Relaxed crystal structures

Sc5AsTe5 (C2/m), relaxed in r2SCAN+rVV10:
{"group": "C2/m", "cell": {"a": 12.873, "b": 5.787, "c": 8.133, "beta": 108.61}, "sites": [["Sc", "2a", 0, 0, 0], ["Sc", "4i", 0.3431, 0, 0.1582], ["Sc", "4i", 0.3464, 0, 0.686], ["As", "2b", 0, 0.5, 0], ["Te", "2d", 0, 0.5, 0.5], ["Te", "4i", 0.1643, 0, 0.8254], ["Te", "4i", 0.1709, 0, 0.3361]]}

BiScTe3 (R3m), relaxed in r2SCANh:
{"group": "R3m", "cell": {"a": 4.27, "c": 31.49}, "sites": [["Bi", "3a", 0, 0, 0], ["Sc", "3a", 0, 0, 0.2058], ["Te", "3a", 0, 0, 0.3881], ["Te", "3a", 0, 0, 0.5961], ["Te", "3a", 0, 0, 0.8255]]}

BiScTe3 (P21/m), relaxed in r2SCAN+rVV10:
{"group": "P2_1/m", "cell": {"a": 7.53, "b": 4.233, "c": 10.711, "beta": 104.22}, "sites": [["Bi", "2e", 0.6532, 0.25, 0.203], ["Sc", "2e", 0.8675, 0.25, 0.8243], ["Te", "2e", 0.2316, 0.25, 0.0069], ["Te", "2e", 0.0456, 0.25, 0.3388], ["Te", "2e", 0.4891, 0.25, 0.6516]]}
